Relaxed structures: P21/m ZrSe3(001) on Cmc21 Si2N2O(110)

4 cells of ZrSe3(001) on 3 of Si2N2O(110), with [100] along [1-10]; the film is strained by −3.3% and −3.7% in the plane and +2.3% along its normal. The learned potential PET-MAD placed the film on the substrate, for up to three pairs of terminations. DFT then relaxed up to 6 Å on each side of the interface, with the rest of the substrate held and the rest of the film rigid, and the same atoms of each slab alone.

The interface (48 N, 24 O, 72 Se, 48 Si and 24 Zr atoms), relaxed in r2SCAN+rVV10:
216
Lattice="0 5.2174 0 -14.5465 0 0 0 0 60.48" pbc="T T F"
N -13.819 2.259 7.725
N -8.97 2.259 7.725
N -4.121 2.259 7.725
Si -12.316 2.621 8.141
Si -7.467 2.621 8.141
Si -2.618 2.621 8.141
O -11.732 4.103 8.251
O -6.883 4.103 8.251
O -2.034 4.103 8.251
N -11.366 1.462 8.883
N -6.517 1.462 8.883
N -1.668 1.462 8.883
Si -14.519 1.683 9.125
Si -9.67 1.683 9.125
Si -4.821 1.683 9.125
Si -12.12 0.007 9.404
Si -7.272 0.007 9.404
Si -2.423 0.007 9.404
N -13.802 0.19 9.692
N -8.953 0.19 9.692
N -4.104 0.19 9.692
O -14.326 2.77 10.359
O -9.477 2.77 10.359
O -4.628 2.77 10.359
Si -9.701 4.314 10.81
Si -4.852 4.314 10.81
Si -0.003 4.314 10.81
N -11.379 4.71 10.868
N -6.53 4.71 10.868
N -1.681 4.71 10.868
N -13.799 4.506 12.349
N -8.95 4.506 12.349
N -4.102 4.506 12.349
Si -12.126 4.879 12.412
Si -7.277 4.879 12.412
Si -2.429 4.879 12.412
O -11.867 1.174 12.943
O -7.019 1.174 12.943
O -2.17 1.174 12.943
N -11.373 3.775 13.503
N -6.524 3.775 13.503
N -1.675 3.775 13.503
Si -9.699 4.005 13.819
Si -4.85 4.005 13.819
Si -0.001 4.005 13.819
Si -12.123 2.328 14.057
Si -7.274 2.328 14.057
Si -2.425 2.328 14.057
N -13.797 2.558 14.373
N -8.948 2.558 14.373
N -4.1 2.558 14.373
O -14.292 5.16 14.934
O -9.443 5.16 14.934
O -4.594 5.16 14.934
Si -9.699 1.455 15.469
Si -4.85 1.455 15.469
Si -0.001 1.455 15.469
N -11.373 1.84 15.534
N -6.524 1.84 15.534
N -1.675 1.84 15.534
N -13.797 1.605 17.011
N -8.948 1.605 17.011
N -4.1 1.605 17.011
Si -12.123 1.991 17.076
Si -7.274 1.991 17.076
Si -2.425 1.991 17.076
O -11.867 3.503 17.611
O -7.019 3.503 17.611
O -2.17 3.503 17.611
N -11.373 0.887 18.171
N -6.524 0.887 18.171
N -1.675 0.887 18.171
Si -9.699 1.118 18.488
Si -4.85 1.118 18.488
Si -0.001 1.118 18.488
Si -12.123 4.658 18.725
Si -7.274 4.658 18.725
Si -2.425 4.658 18.725
N -13.797 4.888 19.041
N -8.948 4.888 19.041
N -4.1 4.888 19.041
O -14.292 2.272 19.602
O -9.443 2.272 19.602
O -4.594 2.272 19.602
Si -9.702 3.781 20.139
Si -4.849 3.786 20.134
Si -0.006 3.781 20.13
N -11.366 4.163 20.195
N -6.527 4.183 20.22
N -1.68 4.161 20.191
N -13.796 3.947 21.661
N -8.941 3.929 21.699
N -4.109 3.964 21.677
Si -12.136 4.403 21.718
Si -2.433 4.412 21.717
Si -7.269 4.323 21.767
O -11.993 0.771 22.049
O -2.274 0.771 22.073
O -7.01 0.601 22.377
N -6.514 3.226 22.878
N -11.372 3.323 22.861
N -1.689 3.348 22.853
Si -4.831 3.472 23.148
Si -0.006 3.507 23.142
Si -9.696 3.462 23.186
Si -12.165 1.814 23.317
Si -2.376 1.819 23.34
Si -7.24 1.782 23.461
N -4.07 2.046 23.702
N -13.828 2.061 23.696
N -8.915 2.019 23.811
O -14.144 4.648 24.23
O -9.276 4.606 24.309
O -4.561 4.615 24.287
Si -9.917 0.847 24.567
Si -0.131 0.901 24.618
N -11.482 1.146 24.66
N -1.723 1.192 24.719
Si -4.692 0.915 24.78
N -6.365 1.354 24.94
Se -7.206 1.504 26.552
Se -3.641 0.925 26.944
Se -3.36 3.568 27.045
Se -6.988 3.969 26.983
Se -14.157 0.848 27.053
Se -14.226 3.433 27.09
Se -10.406 0.682 27.233
Se -10.553 3.342 27.16
Zr -12.401 4.629 28.639
Zr -1.454 4.697 28.621
Zr -5.096 4.734 28.765
Zr -8.868 4.548 28.899
Se -8.705 1.969 29.737
Se -5.163 2.082 29.725
Se -1.517 2.055 29.706
Se -12.396 2.02 29.751
Se -14.24 4.638 30.697
Se -3.275 4.651 30.724
Se -10.674 4.617 30.808
Se -6.927 4.643 30.781
Zr -14.222 2.023 31.775
Zr -10.585 2.023 31.775
Zr -6.949 2.023 31.775
Zr -3.312 2.023 31.775
Se -12.402 3.233 33.402
Se -8.766 3.233 33.402
Se -5.129 3.233 33.402
Se -1.492 3.233 33.402
Se -12.405 0.862 33.465
Se -8.768 0.862 33.465
Se -5.131 0.862 33.465
Se -1.495 0.862 33.465
Se -14.219 4.604 36.705
Se -10.583 4.604 36.705
Se -6.946 4.604 36.705
Se -3.309 4.604 36.705
Se -14.224 2.234 36.767
Se -10.588 2.234 36.767
Se -6.951 2.234 36.767
Se -3.314 2.234 36.767
Zr -12.404 3.444 38.395
Zr -8.767 3.444 38.395
Zr -5.131 3.444 38.395
Zr -1.494 3.444 38.395
Se -12.404 0.833 39.419
Se -8.768 0.833 39.419
Se -5.131 0.833 39.419
Se -1.494 0.833 39.419
Se -14.222 3.445 40.431
Se -10.586 3.445 40.431
Se -6.949 3.445 40.431
Se -3.312 3.445 40.431
Zr -14.222 0.835 41.455
Zr -10.585 0.835 41.455
Zr -6.949 0.835 41.455
Zr -3.312 0.835 41.455
Se -12.402 2.045 43.082
Se -8.766 2.045 43.082
Se -5.129 2.045 43.082
Se -1.492 2.045 43.082
Se -12.405 4.891 43.145
Se -8.768 4.891 43.145
Se -5.131 4.891 43.145
Se -1.495 4.891 43.145
Se -14.224 1.046 46.447
Se -10.588 1.046 46.447
Se -6.951 1.046 46.447
Se -3.314 1.046 46.447
Se -14.219 3.416 46.385
Se -10.583 3.416 46.385
Se -6.946 3.416 46.385
Se -3.309 3.416 46.385
Zr -12.404 2.256 48.075
Zr -8.767 2.256 48.075
Zr -5.131 2.256 48.075
Zr -1.494 2.256 48.075
Se -12.405 4.862 49.107
Se -8.768 4.862 49.107
Se -5.132 4.862 49.107
Se -1.495 4.862 49.107
Se -14.222 2.258 50.102
Se -10.585 2.258 50.102
Se -6.948 2.258 50.102
Se -3.312 2.258 50.102
Zr -14.225 4.865 51.136
Zr -10.588 4.865 51.136
Zr -6.951 4.865 51.136
Zr -3.315 4.865 51.136
Se -12.408 0.839 52.776
Se -8.772 0.839 52.776
Se -5.135 0.839 52.776
Se -1.498 0.839 52.776
Se -12.403 3.702 52.821
Se -8.766 3.702 52.821
Se -5.13 3.702 52.821
Se -1.493 3.702 52.821

The strained slab of P21/m ZrSe3(001) alone (72 Se and 24 Zr atoms), relaxed in r2SCAN+rVV10:
96
Lattice="0 5.2174 0 -14.5465 0 0 0 0 40.32" pbc="T T F"
Se -14.2 3.563 7.247
Se -6.928 3.575 7.232
Se -10.575 0.617 7.251
Se -3.304 0.625 7.262
Se -14.213 0.712 7.373
Se -6.939 0.722 7.387
Se -10.565 3.468 7.368
Se -3.291 3.475 7.358
Zr -12.388 4.698 8.973
Zr -8.752 4.698 8.974
Zr -5.115 4.697 8.973
Zr -1.478 4.697 8.974
Se -12.389 2.088 10.001
Se -8.752 2.088 10.001
Se -5.115 2.088 10.001
Se -1.479 2.088 10.001
Se -14.206 4.696 11.004
Se -10.57 4.701 11.003
Se -6.933 4.695 11.004
Se -3.297 4.701 11.003
Zr -14.207 2.089 12.03
Zr -10.57 2.089 12.03
Zr -6.934 2.089 12.03
Zr -3.297 2.089 12.03
Se -12.389 0.927 13.721
Se -8.753 0.927 13.721
Se -5.116 0.927 13.721
Se -1.48 0.927 13.721
Se -12.387 3.298 13.657
Se -8.75 3.298 13.657
Se -5.114 3.298 13.657
Se -1.477 3.298 13.657
Se -14.209 2.3 17.023
Se -10.572 2.3 17.023
Se -6.936 2.3 17.023
Se -3.299 2.3 17.023
Se -14.204 4.67 16.96
Se -10.567 4.67 16.96
Se -6.931 4.67 16.96
Se -3.294 4.67 16.96
Zr -12.389 3.509 18.651
Zr -8.752 3.509 18.651
Zr -5.115 3.509 18.651
Zr -1.479 3.509 18.651
Se -12.389 0.898 19.674
Se -8.752 0.898 19.674
Se -5.116 0.898 19.674
Se -1.479 0.898 19.674
Se -14.207 3.51 20.686
Se -10.57 3.51 20.686
Se -6.934 3.51 20.686
Se -3.297 3.51 20.686
Zr -14.207 0.9 21.71
Zr -10.57 0.9 21.71
Zr -6.934 0.9 21.71
Zr -3.297 0.9 21.71
Se -12.387 2.11 23.337
Se -8.75 2.11 23.337
Se -5.114 2.11 23.337
Se -1.477 2.11 23.337
Se -12.389 4.956 23.401
Se -8.753 4.956 23.401
Se -5.116 4.956 23.401
Se -1.48 4.956 23.401
Se -14.204 3.481 26.64
Se -10.567 3.481 26.64
Se -6.931 3.481 26.64
Se -3.294 3.481 26.64
Se -14.209 1.111 26.703
Se -10.572 1.111 26.703
Se -6.936 1.111 26.703
Se -3.299 1.111 26.703
Zr -12.389 2.321 28.331
Zr -8.752 2.321 28.331
Zr -5.115 2.321 28.331
Zr -1.479 2.321 28.331
Se -12.39 4.927 29.363
Se -8.753 4.927 29.363
Se -5.117 4.927 29.363
Se -1.48 4.927 29.363
Se -14.206 2.323 30.357
Se -10.57 2.323 30.357
Se -6.933 2.323 30.357
Se -3.296 2.323 30.357
Zr -14.209 4.93 31.392
Zr -10.573 4.93 31.392
Zr -6.936 4.93 31.392
Zr -3.299 4.93 31.392
Se -12.393 0.904 33.031
Se -8.756 0.904 33.031
Se -5.12 0.904 33.031
Se -1.483 0.904 33.031
Se -12.387 3.767 33.077
Se -8.751 3.767 33.077
Se -5.114 3.767 33.077
Se -1.478 3.767 33.077
